Relaxed crystal structures

GdPd3P (P4/nmm), relaxed in r2SCAN:
{"group": "P4/nmm", "origin": 2, "cell": {"a": 5.664, "c": 5.465}, "sites": [["Gd", "2a", 0.75, 0.25, 0], ["Pd", "2c", 0.25, 0.25, 0.1545], ["Pd", "4e", 0, 0, 0.5], ["P", "2c", 0.25, 0.25, 0.7374]]}

Gd2RuPd (Fm-3m), relaxed in r2SCAN:
{"group": "Fm-3m", "cell": {"a": 6.937}, "sites": [["Gd", "8c", 0.25, 0.25, 0.25], ["Pd", "4a", 0, 0, 0], ["Ru", "4b", 0.5, 0.5, 0.5]]}

Gd2RuPd (P4/mmm), relaxed in r2SCAN:
{"group": "P4/mmm", "cell": {"a": 3.452, "c": 7.028}, "sites": [["Gd", "2h", 0.5, 0.5, 0.2391], ["Ru", "1a", 0, 0, 0], ["Pd", "1b", 0, 0, 0.5]]}

Gd4Ru3Pd (Im-3m), relaxed in r2SCAN:
{"group": "Im-3m", "cell": {"a": 6.88}, "sites": [["Gd", "8c", 0.25, 0.25, 0.25], ["Pd", "2a", 0, 0, 0], ["Ru", "6b", 0, 0.5, 0.5]]}

Gd4Ir3Pd (Im-3m), relaxed in r2SCAN:
{"group": "Im-3m", "cell": {"a": 6.93}, "sites": [["Gd", "8c", 0.25, 0.25, 0.25], ["Pd", "2a", 0, 0, 0], ["Ir", "6b", 0, 0.5, 0.5]]}

Gd2RuPd (P4/mmm), relaxed in r2SCAN:
{"group": "P4/mmm", "cell": {"a": 3.466, "c": 13.947}, "sites": [["Gd", "1c", 0.5, 0.5, 0], ["Gd", "2h", 0.5, 0.5, 0.2411], ["Gd", "1d", 0.5, 0.5, 0.5], ["Ru", "2g", 0, 0, 0.1263], ["Pd", "2g", 0, 0, 0.3746]]}

Gd2RuPd (Amm2), relaxed in r2SCAN:
{"group": "Amm2", "cell": {"a": 4.532, "b": 3.622, "c": 10.565}, "sites": [["Gd", "2a", 0, 0, 0.14], ["Gd", "2b", 0.5, 0, 0.8594], ["Ru", "2a", 0, 0, 0.4069], ["Pd", "2b", 0.5, 0, 0.5808]]}
